Relaxed structures: R-3m NiBr2(0001) on I-42m Cu2CdGeTe4(001)

10 cells of NiBr2(0001) on 3 of Cu2CdGeTe4(001), with [1-100] along [100]; the film is strained by +1.3% and −2.5% in the plane and +0.6% along its normal. The learned potential PET-MAD placed the film on the substrate, for up to three pairs of terminations. DFT then relaxed up to 6 Å on each side of the interface, with the rest of the substrate held and the rest of the film rigid, and the same atoms of each slab alone.

The interface (60 Br, 12 Cd, 24 Cu, 12 Ge, 30 Ni and 48 Te atoms), relaxed in r2SCAN+rVV10:
186
Lattice="6.1527 0 0 0 18.458 0 0 0 53.76" pbc="T T F"
Cu 3.08 0.031 6.96
Te 4.927 1.585 7
Te 1.264 4.595 7.002
Cu 3.08 6.184 6.96
Te 4.927 7.737 7
Te 1.264 10.747 7.002
Cu 3.08 12.336 6.96
Te 4.927 13.89 7
Te 1.264 16.9 7.002
Cd 3.074 3.067 8.575
Cd 3.074 9.22 8.575
Cd 3.074 15.372 8.575
Ge 6.15 6.15 8.691
Ge 6.15 12.302 8.691
Ge 6.15 18.455 8.691
Te 1.471 1.457 10.301
Te 4.674 4.692 10.299
Te 1.471 7.609 10.301
Te 4.674 10.845 10.299
Te 1.471 13.762 10.301
Te 4.674 16.998 10.299
Cu 3.076 0 11.633
Cu 0 3.076 11.633
Cu 3.076 6.153 11.633
Cu 0 9.229 11.633
Cu 3.076 12.305 11.633
Cu 0 15.382 11.633
Te 4.527 1.626 12.974
Te 1.626 4.527 12.974
Te 4.527 7.779 12.974
Te 1.626 10.679 12.974
Te 4.527 13.931 12.974
Te 1.626 16.832 12.974
Cd 0 0 14.617
Ge 3.076 3.076 14.617
Cd 0 6.153 14.617
Ge 3.076 9.229 14.617
Cd 0 12.305 14.617
Ge 3.076 15.382 14.617
Te 1.626 1.626 16.262
Te 4.527 4.527 16.262
Te 1.626 7.779 16.262
Te 4.527 10.679 16.262
Te 1.626 13.931 16.262
Te 4.527 16.832 16.262
Cu 3.076 0 17.602
Cu 0 3.076 17.602
Cu 3.076 6.153 17.602
Cu 0 9.229 17.602
Cu 3.076 12.305 17.602
Cu 0 15.382 17.602
Te 4.702 1.45 18.942
Te 1.45 4.702 18.942
Te 4.702 7.603 18.942
Te 1.45 10.855 18.942
Te 4.702 13.756 18.942
Te 1.45 17.008 18.942
Ge 0 0 20.587
Cd 3.076 3.076 20.587
Ge 0 6.153 20.587
Cd 3.076 9.229 20.587
Ge 0 12.305 20.587
Cd 3.076 15.382 20.587
Te 1.45 1.45 22.23
Te 4.702 4.702 22.23
Te 1.45 7.603 22.23
Te 4.702 10.855 22.23
Te 1.45 13.756 22.23
Te 4.702 17.008 22.23
Cu 3.076 0 23.571
Cu 0 3.076 23.571
Cu 3.076 6.153 23.571
Cu 0 9.229 23.571
Cu 3.076 12.305 23.571
Cu 0 15.382 23.571
Te 4.552 1.616 24.904
Te 1.595 4.538 24.911
Te 4.566 7.757 24.905
Te 1.61 10.681 24.894
Te 4.55 13.921 24.889
Te 1.596 16.846 24.896
Ge 3.069 3.069 26.515
Ge 3.093 9.23 26.503
Ge 3.069 15.375 26.494
Cd 0 12.302 26.604
Cd 6.152 18.453 26.636
Cd 0.003 6.151 26.663
Te 1.822 1.503 28.221
Te 4.311 4.629 28.227
Te 1.856 7.671 28.214
Te 4.348 10.798 28.198
Te 1.815 13.806 28.184
Te 4.317 16.935 28.193
Cu 6.145 3.068 28.367
Cu 0.013 9.22 28.374
Cu 6.146 15.374 28.427
Br 0.018 0.884 31.712
Br 3.102 2.735 31.728
Br 0.03 4.581 31.718
Br 3.101 6.423 31.728
Br 0.014 8.27 31.718
Br 3.089 10.111 31.73
Br 0.024 11.965 31.709
Br 3.109 13.81 31.734
Br 0.024 15.654 31.717
Br 3.09 17.505 31.732
Ni 5.153 10.118 33.148
Ni 2.077 0.89 33.153
Ni 5.156 2.733 33.15
Ni 2.082 4.579 33.156
Ni 5.154 6.424 33.157
Ni 2.077 8.268 33.154
Ni 2.079 11.962 33.152
Ni 5.158 13.807 33.157
Ni 2.079 15.655 33.156
Ni 5.153 17.502 33.152
Br 4.136 0.889 34.579
Br 1.059 2.733 34.578
Br 4.14 4.577 34.58
Br 1.06 6.424 34.579
Br 4.136 8.273 34.578
Br 1.056 10.117 34.576
Br 4.138 11.96 34.578
Br 1.062 13.808 34.578
Br 4.139 15.656 34.579
Br 1.056 17.501 34.579
Br 2.053 0.888 37.833
Br 5.129 2.734 37.833
Br 2.053 4.579 37.833
Br 5.129 6.425 37.833
Br 2.053 8.271 37.833
Br 5.129 10.117 37.833
Br 2.053 11.963 37.833
Br 5.129 13.808 37.833
Br 2.053 15.654 37.833
Br 5.129 17.5 37.833
Ni 4.103 0.888 39.261
Ni 1.027 2.734 39.261
Ni 4.103 4.579 39.261
Ni 1.027 6.425 39.261
Ni 4.103 8.271 39.261
Ni 1.027 10.117 39.261
Ni 4.103 11.963 39.261
Ni 1.027 13.808 39.261
Ni 4.103 15.654 39.261
Ni 1.027 17.5 39.261
Br 0.002 0.888 40.689
Br 3.078 2.734 40.689
Br 0.002 4.579 40.689
Br 3.078 6.425 40.689
Br 0.002 8.271 40.689
Br 3.078 10.117 40.689
Br 0.002 11.963 40.689
Br 3.078 13.808 40.689
Br 0.002 15.654 40.689
Br 3.078 17.5 40.689
Br 4.103 0.888 43.942
Br 1.027 2.734 43.942
Br 4.103 4.579 43.942
Br 1.027 6.425 43.942
Br 4.103 8.271 43.942
Br 1.027 10.117 43.942
Br 4.103 11.963 43.942
Br 1.027 13.808 43.942
Br 4.103 15.654 43.942
Br 1.027 17.5 43.942
Ni 0.002 0.888 45.37
Ni 3.078 2.734 45.37
Ni 0.002 4.579 45.37
Ni 3.078 6.425 45.37
Ni 0.002 8.271 45.37
Ni 3.078 10.117 45.37
Ni 0.002 11.963 45.37
Ni 3.078 13.808 45.37
Ni 0.002 15.654 45.37
Ni 3.078 17.5 45.37
Br 2.053 0.888 46.798
Br 5.129 2.734 46.798
Br 2.053 4.579 46.798
Br 5.129 6.425 46.798
Br 2.053 8.271 46.798
Br 5.129 10.117 46.798
Br 2.053 11.963 46.798
Br 5.129 13.808 46.798
Br 2.053 15.654 46.798
Br 5.129 17.5 46.798

The strained slab of R-3m NiBr2(0001) alone (60 Br and 30 Ni atoms), relaxed in r2SCAN+rVV10:
90
Lattice="6.1527 0 0 0 18.458 0 0 0 28.8" pbc="T T F"
Br 0.028 0.888 6.863
Br 3.104 2.734 6.863
Br 0.028 4.58 6.863
Br 3.104 6.425 6.863
Br 0.028 8.271 6.863
Br 3.104 10.117 6.863
Br 0.028 11.963 6.863
Br 3.104 13.809 6.863
Br 0.028 15.654 6.863
Br 3.104 17.5 6.863
Ni 2.079 0.888 8.29
Ni 5.155 2.734 8.29
Ni 2.079 4.58 8.29
Ni 5.155 6.425 8.29
Ni 2.079 8.271 8.29
Ni 5.155 10.117 8.29
Ni 2.079 11.963 8.29
Ni 5.155 13.809 8.29
Ni 2.079 15.654 8.29
Ni 5.155 17.5 8.29
Br 4.13 0.888 9.718
Br 1.053 2.734 9.718
Br 4.13 4.58 9.718
Br 1.053 6.425 9.718
Br 4.13 8.271 9.718
Br 1.053 10.117 9.718
Br 4.13 11.963 9.718
Br 1.053 13.809 9.718
Br 4.13 15.654 9.718
Br 1.053 17.5 9.718
Br 2.079 0.888 12.972
Br 5.155 2.734 12.972
Br 2.079 4.58 12.972
Br 5.155 6.425 12.972
Br 2.079 8.271 12.972
Br 5.155 10.117 12.972
Br 2.079 11.963 12.972
Br 5.155 13.809 12.972
Br 2.079 15.654 12.972
Br 5.155 17.5 12.972
Ni 4.13 0.888 14.4
Ni 1.053 2.734 14.4
Ni 4.13 4.58 14.4
Ni 1.053 6.425 14.4
Ni 4.13 8.271 14.4
Ni 1.053 10.117 14.4
Ni 4.13 11.963 14.4
Ni 1.053 13.809 14.4
Ni 4.13 15.654 14.4
Ni 1.053 17.5 14.4
Br 0.028 0.888 15.828
Br 3.104 2.734 15.828
Br 0.028 4.58 15.828
Br 3.104 6.425 15.828
Br 0.028 8.271 15.828
Br 3.104 10.117 15.828
Br 0.028 11.963 15.828
Br 3.104 13.809 15.828
Br 0.028 15.654 15.828
Br 3.104 17.5 15.828
Br 4.13 0.888 19.082
Br 1.053 2.734 19.082
Br 4.13 4.58 19.082
Br 1.053 6.425 19.082
Br 4.13 8.271 19.082
Br 1.053 10.117 19.082
Br 4.13 11.963 19.082
Br 1.053 13.809 19.082
Br 4.13 15.654 19.082
Br 1.053 17.5 19.082
Ni 0.028 0.888 20.51
Ni 3.104 2.734 20.51
Ni 0.028 4.58 20.51
Ni 3.104 6.425 20.51
Ni 0.028 8.271 20.51
Ni 3.104 10.117 20.51
Ni 0.028 11.963 20.51
Ni 3.104 13.809 20.51
Ni 0.028 15.654 20.51
Ni 3.104 17.5 20.51
Br 2.079 0.888 21.937
Br 5.155 2.734 21.937
Br 2.079 4.58 21.937
Br 5.155 6.425 21.937
Br 2.079 8.271 21.937
Br 5.155 10.117 21.937
Br 2.079 11.963 21.937
Br 5.155 13.809 21.937
Br 2.079 15.654 21.937
Br 5.155 17.5 21.937
